Relaxed structures from a DFT study of interstitial H in amorphous In-Ga oxide (In:Ga = 3:1)

They can include metastable forms and reference structures, such as a clean host or a free molecule. Learned potentials proposed many of the starting structures, and made any amorphous part.

A periodic cell (Ga18HIn54O108, charge +1), relaxed in r2SCAN:
181
Lattice="13.2832 0 0 0 13.2832 0 0 0 13.2832" pbc="T T T"
O 6.918 4.73 0.028
O 7.956 12.449 0.027
O 13.155 0.383 0.065
In 10.866 2.033 0.143
In 0.693 2.607 0.121
O 5.104 2.287 0.255
O 3.976 4.776 0.28
O 13.007 5.175 0.295
O 12.902 11.063 0.303
O 10.284 11.433 0.274
O 5.683 7.514 0.364
In 12.239 7.222 0.83
O 5.181 12.632 0.958
Ga 9.331 12.754 1.218
In 9.498 5.396 1.333
Ga 11.394 10.15 1.315
In 3.788 1.037 1.401
O 2.165 12.932 1.419
O 3.057 8.787 1.459
Ga 8.384 8.844 1.459
O 12.247 2.836 1.591
In 6.611 3.398 1.624
O 10.524 0.744 1.734
O 7.467 1.504 1.663
O 6.832 9.77 1.729
In 2.92 10.979 1.834
O 1.719 3.15 2.041
O 8.499 7.111 2.008
In 0.145 12.536 2.043
In 5.142 8.479 2.117
In 3.22 4.708 2.324
O 12.264 8.71 2.342
O 11.266 5.994 2.429
O 9.763 9.605 2.418
In 13.025 4.657 2.469
O 1.429 5.869 2.502
In 6.397 11.655 2.465
O 8.148 4.478 2.693
O 4.963 3.641 2.831
O 11.761 11.437 2.769
O 4.013 6.628 2.935
O 4.596 10.538 2.921
O 1.223 10.899 2.887
O 8.537 12.31 2.883
In 2.109 7.753 3.029
O 3.358 1.149 3.409
In 11.602 1.836 3.385
In 10.742 7.858 3.647
O 0.002 0.624 3.699
In 7.917 0.993 3.703
In 7.556 6.198 3.749
O 6.214 7.91 3.949
O 6.081 13.148 3.882
In 1.607 2.282 4.028
In 10.056 11.237 3.971
In 13.14 10.014 4.058
O 9.742 2.04 4.188
O 12.896 3.433 4.262
O 0.672 8.115 4.4
Ga 4.422 0.21 4.552
O 3.529 8.635 4.587
Ga 4.57 7.017 4.683
O 8.855 7.728 4.737
Ga 4.449 10.244 4.821
O 7.07 2.533 4.892
In 5.12 3.484 4.901
O 2.985 3.89 4.896
O 11.283 9.578 4.892
O 6.315 10.425 4.917
O 5.722 5.579 4.967
Ga 7.474 8.946 5.085
O 11.449 6.7 5.271
O 3.72 11.939 5.252
In 8.985 3.432 5.474
O 8.764 10.39 5.487
O 8.291 5.34 5.559
O 0.435 11.232 5.719
O 10.969 12.325 5.677
O 8.216 0.203 5.912
O 4.578 1.547 5.858
In 13.064 13.247 5.86
O 1.487 1.432 5.978
In 0.01 7.157 6.084
O 11.782 1.66 6.269
In 7.281 11.68 6.314
In 12.437 3.662 6.417
O 3.624 6.698 6.364
O 0.628 5.211 6.491
In 9.803 6.577 6.529
In 10.531 10.266 6.713
In 2.632 4.887 6.759
O 6.876 8.043 6.775
O 4.38 9.774 6.774
In 10.063 0.599 6.923
In 6.691 1.57 6.879
Ga 3.046 1.697 6.922
O 10.491 4.455 6.859
In 6.574 5.709 6.905
O 5.906 3.7 7
Ga 3.131 8.38 7.032
O 1.317 8.627 7.063
Ga 0.66 10.372 7.307
In 3.898 11.836 7.35
O 5.839 12.798 7.299
O 8.757 2.377 7.386
H 7.641 8.121 7.376
O 10.129 8.381 7.651
O 3.142 3.229 7.951
O 13.092 12.794 8.008
O 12.537 6.91 8.105
O 12.274 10.051 8.148
O 7.42 10.471 8.073
O 9.89 11.73 8.134
O 3.23 0.379 8.171
O 8.326 6.008 8.163
O 2.058 11.097 8.25
In 5.723 9.332 8.523
O 12.945 3.77 8.556
In 9.185 4.077 8.608
O 5.438 5.794 8.725
Ga 11.613 8.347 8.761
O 6.146 1.694 8.895
O 3.735 8.374 8.866
Ga 0.135 5.548 8.963
In 5.445 3.594 9.108
O 2.063 5.448 9.065
O 10.763 0.856 9.191
In 11.618 12.024 9.243
In 1.476 13.16 9.153
O 4.748 11.157 9.266
Ga 8.522 11.159 9.338
In 5.79 13.068 9.529
O 6.879 8.187 9.817
O 7.88 12.821 9.819
In 12.133 2.353 9.903
In 2.098 3.379 9.87
O 7.368 4.255 9.871
Ga 7.177 6.291 9.865
O 0.875 1.689 10.009
In 3.863 6.562 9.956
In 2.934 10.268 10.027
O 10.273 3.594 10.326
O 11.486 8.409 10.537
In 9.158 0.94 10.606
O 4.075 3.509 10.685
O 12.959 5.636 10.749
O 9.418 10.575 10.797
O 2.343 12.274 10.766
O 1.397 9.329 10.962
O 12.413 11.598 11.043
O 8.602 6.289 11.121
O 5.659 6.362 11.241
O 4.313 9.397 11.541
O 5.302 13.27 11.521
In 9.843 7.93 11.729
In 8.231 4.117 11.771
O 2.953 6.81 11.776
In 6.278 8.515 11.84
In 12.836 9.549 11.826
O 6.685 10.588 11.767
O 7.944 1.999 11.859
In 11.463 4.774 11.945
O 12.309 2.81 12.003
O 1.819 3.864 12.002
O 10.578 0.448 12.076
In 1.188 5.889 12.224
Ga 8.45 10.883 12.343
In 4.877 11.425 12.344
Ga 3.687 3.202 12.495
Ga 11.785 12.366 12.628
In 1.747 12.833 12.607
In 2.592 8.723 12.654
O 2.598 1.612 12.948
O 8.413 8.984 12.878
In 6.593 0.797 13.014
Ga 5.407 5.803 12.985
O 10.577 6.375 12.981
O 0.64 7.845 13.045
O 2.914 10.991 13.042
O 11.269 8.925 13.126
O 9.813 3.837 13.204

A periodic cell (Ga18HIn54O108, charge +1), relaxed in HSE06:
181
Lattice="13.2832 0 0 0 13.2832 0 0 0 13.2832" pbc="T T T"
O 6.899 4.703 0.01
O 7.976 12.452 0.018
O 13.161 0.377 0.069
In 10.87 2.053 0.131
In 0.695 2.604 0.113
O 5.094 2.267 0.257
O 3.978 4.764 0.276
O 13.01 5.188 0.293
O 12.911 11.067 0.296
O 10.304 11.446 0.292
O 5.665 7.51 0.371
In 12.237 7.232 0.819
O 5.202 12.637 0.954
Ga 9.344 12.755 1.219
In 9.517 5.412 1.335
Ga 11.401 10.155 1.318
In 3.792 1.006 1.389
O 2.167 12.914 1.428
O 3.051 8.777 1.461
Ga 8.388 8.843 1.484
O 12.256 2.843 1.572
In 6.606 3.405 1.624
O 10.489 0.791 1.723
O 7.445 1.518 1.672
O 6.837 9.761 1.781
In 2.902 10.954 1.844
O 1.718 3.154 2.043
O 8.514 7.109 2.022
In 0.144 12.535 2.049
In 5.139 8.476 2.13
In 3.226 4.702 2.313
O 12.257 8.708 2.341
O 11.281 5.998 2.419
O 9.77 9.609 2.43
In 13.034 4.659 2.457
O 1.441 5.854 2.516
In 6.394 11.655 2.462
O 8.143 4.5 2.668
O 4.981 3.678 2.841
O 11.758 11.445 2.769
O 4.013 6.619 2.943
O 4.591 10.547 2.915
O 1.21 10.906 2.89
O 8.55 12.322 2.884
In 2.123 7.732 3.035
O 3.378 1.149 3.391
In 11.592 1.854 3.356
In 10.752 7.874 3.65
O 13.258 0.633 3.683
In 7.918 0.998 3.696
In 7.564 6.198 3.75
O 6.225 7.89 3.946
O 6.094 13.14 3.876
In 1.61 2.273 4.006
In 10.062 11.238 3.975
In 13.146 10.013 4.062
O 9.748 2.034 4.212
O 12.876 3.433 4.243
O 0.687 8.123 4.393
Ga 4.434 0.21 4.543
O 3.562 8.634 4.561
Ga 4.576 7.01 4.687
O 8.863 7.728 4.737
Ga 4.459 10.244 4.823
O 7.072 2.525 4.894
In 5.127 3.486 4.905
O 2.996 3.86 4.907
O 11.289 9.6 4.888
O 6.32 10.411 4.939
O 5.719 5.577 4.997
Ga 7.478 8.938 5.092
O 11.455 6.736 5.276
O 3.748 11.941 5.259
In 8.97 3.433 5.478
O 8.769 10.394 5.492
O 8.288 5.339 5.551
O 0.422 11.247 5.717
O 10.958 12.336 5.692
O 4.589 1.543 5.848
O 8.209 0.202 5.945
O 1.5 1.41 5.93
In 13.062 13.258 5.854
In 0.023 7.161 6.077
O 11.799 1.666 6.299
In 7.286 11.672 6.324
In 12.419 3.68 6.397
O 0.624 5.211 6.445
O 3.59 6.698 6.352
In 9.8 6.581 6.51
In 2.615 4.88 6.735
In 10.536 10.263 6.713
O 10.478 4.468 6.836
O 6.876 8.034 6.772
O 4.369 9.77 6.78
In 10.066 0.627 6.899
In 6.69 1.565 6.881
Ga 3.042 1.704 6.891
In 6.58 5.692 6.917
O 5.919 3.687 7.014
Ga 3.127 8.376 7.046
O 1.322 8.646 7.035
Ga 0.67 10.386 7.3
O 5.846 12.785 7.311
O 8.766 2.394 7.383
H 7.632 8.108 7.377
In 3.902 11.839 7.353
O 10.155 8.371 7.635
O 3.112 3.23 7.922
O 13.122 12.801 8.006
O 3.213 0.38 8.133
O 12.585 6.931 8.109
O 12.285 10.053 8.134
O 7.411 10.47 8.083
O 8.322 6.002 8.16
O 9.911 11.692 8.165
O 2.067 11.098 8.254
O 12.889 3.802 8.526
In 5.709 9.344 8.522
In 9.197 4.089 8.604
O 5.439 5.772 8.737
Ga 11.63 8.35 8.756
O 6.154 1.677 8.892
O 3.731 8.367 8.867
Ga 0.13 5.546 8.972
In 5.478 3.58 9.124
O 2.055 5.431 9.071
O 10.764 0.868 9.206
In 11.648 12.047 9.215
In 1.491 13.192 9.152
Ga 8.54 11.123 9.344
O 4.741 11.161 9.271
In 5.826 13.051 9.531
O 6.825 8.184 9.822
In 12.128 2.388 9.887
In 2.126 3.384 9.864
O 7.384 4.257 9.878
Ga 7.17 6.295 9.873
In 3.862 6.565 9.949
O 7.901 12.78 9.854
O 0.87 1.733 9.953
In 2.919 10.288 10.036
O 10.292 3.645 10.313
O 11.475 8.408 10.53
In 9.169 0.9 10.628
O 4.085 3.465 10.679
O 12.964 5.627 10.755
O 9.345 10.478 10.822
O 2.298 12.288 10.775
O 1.389 9.37 10.989
O 12.347 11.581 11.036
O 8.584 6.312 11.129
O 5.639 6.36 11.248
O 4.277 9.403 11.538
O 5.337 13.249 11.518
O 2.928 6.814 11.749
In 9.831 7.953 11.732
O 7.961 1.994 11.85
In 8.237 4.119 11.772
In 6.225 8.501 11.84
In 12.818 9.552 11.815
In 11.468 4.787 11.947
O 6.64 10.55 11.853
O 12.309 2.819 11.993
O 1.829 3.857 12.002
O 10.585 0.457 12.092
In 1.186 5.88 12.218
Ga 8.409 10.856 12.361
In 4.862 11.435 12.36
Ga 3.687 3.185 12.495
Ga 11.785 12.364 12.633
In 1.738 12.819 12.629
In 2.576 8.716 12.651
O 8.418 8.98 12.916
In 6.604 0.801 13.015
O 2.588 1.602 12.96
Ga 5.406 5.797 12.99
O 10.58 6.386 12.972
O 0.639 7.833 13.038
O 11.279 8.932 13.124
O 2.924 11 13.058
O 9.817 3.854 13.199

A periodic cell (Ga18HIn54O108, charge -1), relaxed in r2SCAN:
181
Lattice="13.2832 0 0 0 13.2832 0 0 0 13.2832" pbc="T T T"
O 6.855 4.704 0.046
O 13.194 0.443 0.088
In 0.7 2.595 0.126
O 7.957 12.427 0.101
In 10.838 2.141 0.164
O 5.073 2.3 0.292
O 3.945 4.776 0.324
O 12.895 5.288 0.279
O 12.996 11.138 0.314
O 10.396 11.553 0.308
O 5.706 7.532 0.399
In 12.15 7.298 0.744
O 5.171 12.684 0.955
In 9.346 5.521 1.182
Ga 9.373 12.809 1.233
Ga 11.429 10.223 1.327
O 2.184 12.957 1.416
In 3.662 1.199 1.478
O 3.083 8.779 1.471
Ga 8.385 8.91 1.462
O 12.298 2.895 1.609
O 10.525 0.842 1.744
O 7.456 1.498 1.695
In 6.593 3.392 1.667
O 6.827 9.819 1.71
In 2.937 11 1.856
O 1.956 2.937 1.997
O 8.515 7.197 2.064
In 0.188 12.573 2.072
In 5.152 8.518 2.169
O 11.151 6.06 2.348
O 12.255 8.727 2.322
In 3.24 4.648 2.362
O 9.785 9.663 2.405
In 6.429 11.723 2.409
In 12.872 4.771 2.472
O 1.408 5.753 2.531
O 8.124 4.542 2.652
O 11.8 11.469 2.794
O 4.957 3.546 2.899
O 4.017 6.531 2.94
O 4.642 10.642 2.902
O 1.241 10.922 2.904
O 8.59 12.339 2.891
In 2.144 7.663 2.994
In 11.635 1.88 3.42
O 3.341 1.077 3.497
In 10.706 7.874 3.628
O 0.026 0.662 3.705
In 7.96 0.998 3.725
In 7.573 6.182 3.816
O 6.258 7.86 3.896
O 6.145 13.111 3.939
In 13.169 9.983 4.047
In 10.073 11.228 3.985
In 1.655 2.327 4.082
O 9.759 2.112 4.163
O 12.935 3.49 4.251
O 3.663 8.651 4.314
O 0.73 8.091 4.377
Ga 4.484 0.201 4.59
Ga 4.599 7.018 4.685
O 8.873 7.712 4.81
Ga 4.453 10.252 4.793
O 7.098 2.521 4.887
O 11.309 9.565 4.888
In 5.169 3.512 4.987
O 3.028 3.863 5.036
O 6.309 10.344 4.974
O 5.712 5.584 5.058
O 11.498 6.681 5.22
Ga 7.409 8.833 5.241
O 3.728 11.939 5.242
In 8.978 3.435 5.513
O 8.778 10.355 5.482
O 8.286 5.343 5.647
O 0.487 11.238 5.689
O 11.002 12.307 5.68
O 8.264 0.186 5.888
O 4.615 1.549 5.891
In 13.101 13.243 5.854
O 1.478 1.443 6.003
In 0.082 7.084 6.051
O 11.799 1.653 6.205
O 3.407 6.79 6.2
In 7.305 11.67 6.254
In 12.49 3.638 6.439
In 9.866 6.577 6.524
O 0.71 5.169 6.586
O 6.605 7.933 6.726
O 4.263 9.745 6.709
In 10.522 10.244 6.716
In 10.102 0.572 6.929
In 6.722 1.539 6.9
Ga 3.06 1.68 6.929
O 10.522 4.426 6.859
In 2.789 4.931 6.944
O 6.117 3.699 7.02
In 6.563 5.808 7.062
Ga 3.086 8.36 7.119
O 1.275 8.625 7.077
O 5.855 12.747 7.239
Ga 0.684 10.393 7.284
In 3.904 11.798 7.328
O 8.81 2.299 7.375
O 10.213 8.373 7.698
O 3.124 3.153 8.018
O 7.487 10.475 8.036
O 13.116 12.816 8.006
O 3.197 0.316 8.132
O 12.536 6.876 8.069
O 12.295 10.107 8.089
O 9.931 11.741 8.14
O 8.51 6.061 8.231
In 5.835 9.206 8.309
O 2.066 11.068 8.276
O 4.831 5.533 8.404
O 12.928 3.713 8.582
In 9.185 4.009 8.604
O 5.879 1.602 8.802
Ga 11.756 8.382 8.751
Ga 0.116 5.501 8.935
O 3.791 8.336 8.878
In 5.435 3.567 9.089
O 2.006 5.402 9.138
O 10.779 0.851 9.212
O 4.822 11.073 9.184
In 1.489 13.129 9.19
Ga 8.533 11.201 9.316
In 11.657 12.018 9.252
In 5.764 12.999 9.51
O 7.439 3.788 9.748
Ga 8.516 7.241 9.716
O 7.874 12.871 9.744
O 6.928 8.235 9.805
In 2.099 3.342 9.92
In 12.132 2.34 9.972
In 3.861 6.499 9.984
In 3.048 10.236 10.007
O 0.872 1.649 10.086
O 10.306 3.616 10.328
O 11.823 8.67 10.501
In 9.164 0.92 10.62
O 4.076 3.509 10.726
O 12.895 5.676 10.717
O 9.446 10.735 10.829
O 2.439 12.265 10.774
O 1.52 9.343 10.974
H 7.052 6.08 11.108
O 12.531 11.75 11.056
O 8.062 6.059 11.203
O 5.55 6.369 11.28
O 5.331 13.232 11.514
In 10.023 8.293 11.564
O 4.345 9.393 11.582
In 8.058 3.959 11.718
O 6.672 10.584 11.748
O 2.904 6.792 11.784
In 6.267 8.482 11.809
In 11.376 4.846 11.897
In 13.022 9.702 11.887
O 7.966 1.879 11.975
O 12.298 2.888 12.046
O 1.785 3.899 12.044
O 10.616 0.54 12.086
In 1.111 5.926 12.197
Ga 8.389 10.914 12.353
In 4.877 11.42 12.385
Ga 3.675 3.221 12.512
Ga 11.839 12.471 12.644
In 1.788 12.842 12.603
In 2.646 8.696 12.678
O 10.454 6.52 12.821
O 2.596 1.609 12.878
O 8.484 9.073 12.898
Ga 5.347 5.828 13.029
In 6.527 0.768 13.078
O 9.742 3.909 13.146
O 0.653 7.897 13.079
O 11.337 9.064 13.085
O 2.922 10.986 13.072

A periodic cell (Ga18HIn54O108, charge -1), relaxed in HSE06:
181
Lattice="13.2832 0 0 0 13.2832 0 0 0 13.2832" pbc="T T T"
O 6.795 4.644 0.01
O 13.2 0.433 0.113
In 0.685 2.589 0.131
O 7.988 12.413 0.096
In 10.813 2.144 0.151
O 5.074 2.259 0.287
O 3.918 4.755 0.316
O 12.925 5.271 0.281
O 13.045 11.139 0.299
O 10.452 11.557 0.349
O 5.693 7.508 0.395
In 12.193 7.286 0.763
O 5.21 12.664 0.951
In 9.432 5.512 1.231
Ga 9.392 12.786 1.241
Ga 11.448 10.208 1.341
In 3.752 1.046 1.422
O 2.192 12.902 1.433
O 3.084 8.754 1.463
Ga 8.415 8.904 1.481
O 12.247 2.899 1.588
O 10.469 0.877 1.745
O 7.436 1.518 1.705
In 6.583 3.401 1.669
O 6.846 9.79 1.752
In 2.915 10.934 1.855
O 1.783 3.076 2.044
O 8.571 7.191 2.079
In 0.197 12.557 2.096
In 5.161 8.49 2.16
O 12.257 8.716 2.335
In 3.221 4.662 2.355
O 11.216 6.044 2.365
O 9.804 9.667 2.428
In 6.431 11.683 2.434
In 12.947 4.726 2.457
O 1.415 5.807 2.533
O 8.118 4.567 2.627
O 11.814 11.459 2.802
O 4.97 3.632 2.898
O 4.632 10.607 2.888
O 1.239 10.903 2.918
O 8.595 12.336 2.898
O 4.01 6.546 2.954
In 2.152 7.681 3.024
O 3.37 1.127 3.424
In 11.607 1.891 3.38
In 10.72 7.878 3.64
O 13.271 0.667 3.692
In 7.954 0.997 3.716
In 7.581 6.192 3.809
O 6.255 7.853 3.895
O 6.128 13.121 3.893
In 1.639 2.318 4.048
In 10.081 11.227 3.992
In 13.167 9.991 4.072
O 9.761 2.087 4.216
O 12.885 3.474 4.248
O 0.728 8.109 4.391
O 3.654 8.648 4.365
Ga 4.47 0.22 4.553
Ga 4.601 7.014 4.694
O 8.869 7.721 4.809
Ga 4.464 10.255 4.792
O 7.088 2.518 4.873
O 11.307 9.583 4.896
In 5.168 3.529 4.979
O 3.022 3.855 5.005
O 6.32 10.354 4.961
O 5.716 5.591 5.071
Ga 7.407 8.836 5.244
O 3.75 11.95 5.228
O 11.479 6.724 5.253
In 8.945 3.439 5.516
O 8.782 10.366 5.497
O 8.281 5.351 5.633
O 0.47 11.264 5.694
O 10.988 12.327 5.675
O 8.236 0.188 5.894
O 1.506 1.411 5.938
O 4.609 1.557 5.856
In 13.094 13.264 5.859
In 0.066 7.116 6.06
O 3.428 6.77 6.235
O 11.818 1.653 6.281
In 7.303 11.668 6.262
In 12.441 3.666 6.418
O 0.67 5.181 6.501
In 9.839 6.59 6.526
O 6.606 7.943 6.729
O 4.279 9.765 6.715
In 10.523 10.249 6.723
O 10.488 4.438 6.846
In 10.087 0.595 6.887
In 6.706 1.546 6.888
Ga 3.059 1.688 6.9
In 2.707 4.913 6.87
O 6.123 3.702 7.012
In 6.558 5.813 7.064
Ga 3.094 8.373 7.1
O 1.29 8.658 7.053
O 5.853 12.748 7.233
Ga 0.688 10.422 7.289
In 3.91 11.811 7.321
O 8.806 2.307 7.365
O 10.231 8.375 7.691
O 3.09 3.175 7.963
O 7.477 10.491 8.045
O 13.149 12.801 8.012
O 3.179 0.323 8.098
O 12.589 6.911 8.09
O 12.299 10.116 8.084
O 9.951 11.747 8.145
O 8.503 6.059 8.24
In 5.837 9.214 8.311
O 2.083 11.079 8.275
O 12.884 3.76 8.545
O 4.922 5.535 8.473
In 9.191 4.01 8.608
O 5.824 1.606 8.765
Ga 11.759 8.397 8.755
O 3.794 8.348 8.862
Ga 0.111 5.512 8.961
In 5.476 3.574 9.103
O 2.004 5.392 9.104
O 10.792 0.867 9.247
O 4.814 11.099 9.194
In 11.673 12.052 9.241
In 1.505 13.159 9.194
Ga 8.54 11.228 9.303
In 5.77 13.017 9.501
Ga 8.497 7.233 9.744
O 7.873 12.9 9.709
O 7.475 3.724 9.764
O 6.909 8.238 9.812
In 12.136 2.384 9.946
In 2.137 3.354 9.898
O 0.874 1.7 10.014
In 3.859 6.516 9.953
In 3.036 10.252 10.001
O 10.346 3.677 10.309
O 11.807 8.682 10.504
In 9.184 0.87 10.645
O 4.086 3.44 10.726
O 12.913 5.665 10.737
O 9.4 10.782 10.837
O 2.404 12.289 10.794
O 1.516 9.389 10.994
H 7.02 6.058 11.112
O 12.495 11.745 11.055
O 8.021 6.027 11.195
O 5.516 6.373 11.287
O 5.391 13.204 11.517
In 10.034 8.257 11.59
O 4.309 9.389 11.561
In 8.061 3.947 11.732
O 2.878 6.794 11.734
In 6.198 8.448 11.792
O 6.636 10.515 11.842
In 11.394 4.839 11.907
In 13.008 9.701 11.879
O 8.009 1.866 11.984
O 12.291 2.872 12.039
O 1.788 3.865 12.03
O 10.612 0.524 12.12
In 1.129 5.894 12.204
Ga 8.362 10.883 12.359
In 4.871 11.418 12.377
Ga 3.666 3.182 12.521
In 1.749 12.792 12.636
In 2.63 8.68 12.661
Ga 11.849 12.465 12.656
O 10.494 6.505 12.848
O 8.548 9.086 12.934
O 2.581 1.592 12.952
Ga 5.327 5.801 13.023
In 6.573 0.764 13.081
O 9.739 3.921 13.148
O 0.667 7.871 13.066
O 11.373 9.048 13.101
O 2.949 10.983 13.08
